Relaxed structures: F-43m ZnSe(100) on Pmc21 AlInN2(100) [wurtzite (11-20)]

2 cells of ZnSe(100) on 1 of AlInN2(100), with [001] along [001]; the film is strained by +2.1% and −4.9% in the plane and +1.8% along its normal. The learned potential PET-MAD placed the film on the substrate, for up to three pairs of terminations. DFT then relaxed up to 6 Å on each side of the interface, with the rest of the substrate held and the rest of the film rigid, and the same atoms of each slab alone.

The strained slab of F-43m ZnSe(100) alone (14 Se and 14 Zn atoms), relaxed in r2SCAN+rVV10:
28
Lattice="5.3682 0 0 0 5.7621 0 0 0 30.72" pbc="T T F"
Zn 0.635 2.641 6.54
Se 2.175 1.025 6.676
Se 4.462 4.255 6.678
Zn 0.638 5.518 8.147
Zn 3.32 2.637 8.179
Se 4.682 1.203 9.618
Se 1.96 4.071 9.619
Zn 3.322 5.517 11.038
Zn 0.638 2.636 11.06
Se 1.978 1.194 12.482
Se 4.662 4.075 12.482
Zn 3.32 2.634 13.919
Zn 0.635 5.515 13.919
Se 4.662 1.194 15.356
Se 1.978 4.075 15.356
Zn 0.635 2.634 16.793
Zn 3.32 5.515 16.793
Se 1.978 1.194 18.231
Se 4.662 4.075 18.231
Zn 3.32 2.634 19.668
Zn 0.635 5.515 19.668
Se 4.642 1.194 21.103
Se 1.99 4.068 21.103
Zn 0.628 2.633 22.539
Zn 3.314 5.513 22.572
Se 1.774 1.019 24.042
Se 4.855 4.247 24.043
Zn 3.315 2.634 24.18

The interface (12 Al, 12 In, 24 N, 14 Se and 14 Zn atoms), relaxed in r2SCAN+rVV10:
76
Lattice="5.3682 0 0 0 5.7621 0 0 0 51.2" pbc="T T F"
In 2.756 0.914 6.825
N 4.811 1.071 6.784
N 2.125 4.695 6.786
In 0.07 4.851 6.823
Al 5.357 1.951 8.345
N 1.869 2.113 8.329
N 4.555 3.653 8.328
Al 2.674 3.813 8.345
In 2.675 1.01 10.008
N 4.859 1.095 10.011
N 2.175 4.669 10.013
In 5.359 4.753 10.009
Al 0.011 1.957 11.644
N 1.888 2.109 11.644
N 4.572 3.653 11.644
Al 2.695 3.805 11.644
In 2.688 1.014 13.288
N 4.87 1.093 13.288
In 0.004 4.748 13.288
N 2.185 4.669 13.288
Al 0.011 1.957 14.932
N 1.888 2.109 14.932
N 4.572 3.653 14.932
Al 2.695 3.805 14.932
In 2.688 1.014 16.576
N 4.87 1.093 16.576
In 0.004 4.748 16.576
N 2.185 4.669 16.576
Al 0.011 1.957 18.22
N 1.888 2.109 18.22
N 4.572 3.653 18.22
Al 2.695 3.805 18.22
In 2.688 1.014 19.864
N 4.87 1.093 19.864
In 0.004 4.748 19.864
N 2.185 4.669 19.864
Al 0.018 1.971 21.49
N 1.896 2.092 21.508
N 4.579 3.672 21.525
Al 2.693 3.792 21.499
N 4.831 1.127 23.128
N 2.181 4.66 23.144
In 0.011 4.807 23.145
In 2.662 0.99 23.217
Al 0.056 2.098 24.633
Al 2.716 3.659 24.677
N 1.838 2.094 24.763
N 4.57 3.756 24.84
Zn 5.259 4.864 26.259
Se 4.54 1.268 26.938
Se 2.027 4.199 27.072
Zn 0.736 2.523 28.315
Zn 3.281 5.624 28.547
Se 4.741 4.098 29.796
Se 1.996 1.287 29.956
Zn 3.4 2.749 31.309
Zn 0.635 5.54 31.303
Se 4.698 1.259 32.742
Se 2.014 4.14 32.742
Zn 0.672 2.7 34.179
Zn 3.356 5.581 34.179
Se 2.014 1.259 35.616
Se 4.698 4.14 35.616
Zn 3.356 2.7 37.054
Zn 0.672 5.581 37.054
Se 4.698 1.259 38.491
Se 2.014 4.14 38.491
Zn 0.672 2.7 39.928
Zn 3.356 5.581 39.928
Se 2.026 1.252 41.364
Se 4.678 4.141 41.363
Zn 3.35 2.698 42.833
Zn 0.664 5.579 42.8
Se 4.892 1.432 44.303
Se 1.811 3.966 44.302
Zn 3.351 5.58 44.44

The interface (12 Al, 12 In, 24 N, 14 Se and 14 Zn atoms), relaxed in r2SCAN+rVV10:
76
Lattice="5.3682 0 0 0 5.7621 0 0 0 53.76" pbc="T T F"
N 4.811 1.071 7.412
N 2.125 4.695 7.415
In 2.756 0.914 7.454
In 0.07 4.851 7.452
Al 5.357 1.951 8.974
N 1.869 2.113 8.958
N 4.555 3.653 8.957
Al 2.674 3.813 8.974
In 2.675 1.01 10.637
N 4.859 1.095 10.64
N 2.175 4.669 10.642
In 5.359 4.753 10.638
Al 0.011 1.957 12.273
N 1.888 2.109 12.273
N 4.572 3.653 12.273
Al 2.695 3.805 12.273
In 2.688 1.014 13.917
N 4.87 1.093 13.917
In 0.004 4.748 13.917
N 2.185 4.669 13.917
Al 0.011 1.957 15.561
N 1.888 2.109 15.561
N 4.572 3.653 15.561
Al 2.695 3.805 15.561
In 2.688 1.014 17.205
N 4.87 1.093 17.205
In 0.004 4.748 17.205
N 2.185 4.669 17.205
Al 0.011 1.957 18.849
N 1.888 2.109 18.849
N 4.572 3.653 18.849
Al 2.695 3.805 18.849
In 2.688 1.014 20.493
N 4.87 1.093 20.493
In 0.004 4.748 20.493
N 2.185 4.669 20.493
Al 0.009 1.966 22.111
Al 2.706 3.806 22.097
N 1.891 2.105 22.15
N 4.595 3.674 22.19
N 2.163 4.721 23.641
N 4.809 1.068 23.721
In 2.632 1.046 23.858
In 5.335 4.741 23.936
Al 0.002 1.988 25.223
Al 2.582 3.857 25.241
N 1.791 2.244 25.457
N 4.352 3.481 25.585
Se 1.147 5.378 26.573
Zn 2.168 1.589 27.368
Zn 4.762 4.089 27.474
Se 3.617 0.041 28.838
Se 0.851 2.805 28.988
Zn 2.272 4.332 30.273
Zn 4.956 1.311 30.411
Se 3.585 2.839 31.747
Se 0.946 5.675 31.81
Zn 2.26 1.38 33.212
Zn 4.944 4.261 33.212
Se 0.918 2.821 34.65
Se 3.602 5.702 34.65
Zn 4.944 1.38 36.087
Zn 2.26 4.261 36.087
Se 3.602 2.821 37.524
Se 0.918 5.702 37.524
Zn 2.26 1.38 38.962
Zn 4.944 4.261 38.962
Se 0.918 2.821 40.399
Se 3.602 5.702 40.399
Zn 4.947 1.405 41.831
Zn 2.252 4.24 41.832
Se 3.6 2.821 43.315
Se 0.915 5.703 43.252
Zn 2.592 1.04 44.636
Zn 4.608 4.607 44.634
Se 3.59 5.694 46.371

The strained slab of F-43m ZnSe(100) alone (14 Se and 14 Zn atoms), relaxed in r2SCAN+rVV10:
28
Lattice="5.3682 0 0 0 5.7621 0 0 0 33.6" pbc="T T F"
Se 0.919 5.694 6.498
Zn 1.917 1.011 8.253
Zn 5.292 4.61 8.252
Se 0.92 2.811 9.573
Se 3.604 5.691 9.643
Zn 4.938 1.399 11.057
Zn 2.27 4.221 11.057
Se 3.604 2.809 12.503
Se 0.919 5.69 12.479
Zn 2.262 1.368 13.924
Zn 4.946 4.249 13.924
Se 0.92 2.808 15.361
Se 3.604 5.689 15.361
Zn 4.946 1.368 16.799
Zn 2.262 4.249 16.799
Se 3.604 2.808 18.236
Se 0.92 5.689 18.236
Zn 2.262 1.368 19.673
Zn 4.946 4.249 19.673
Se 0.92 2.808 21.11
Se 3.604 5.689 21.11
Zn 4.949 1.392 22.543
Zn 2.254 4.228 22.543
Se 3.602 2.809 24.026
Se 0.917 5.691 23.964
Zn 2.595 1.028 25.347
Zn 4.61 4.595 25.346
Se 3.592 5.682 27.082
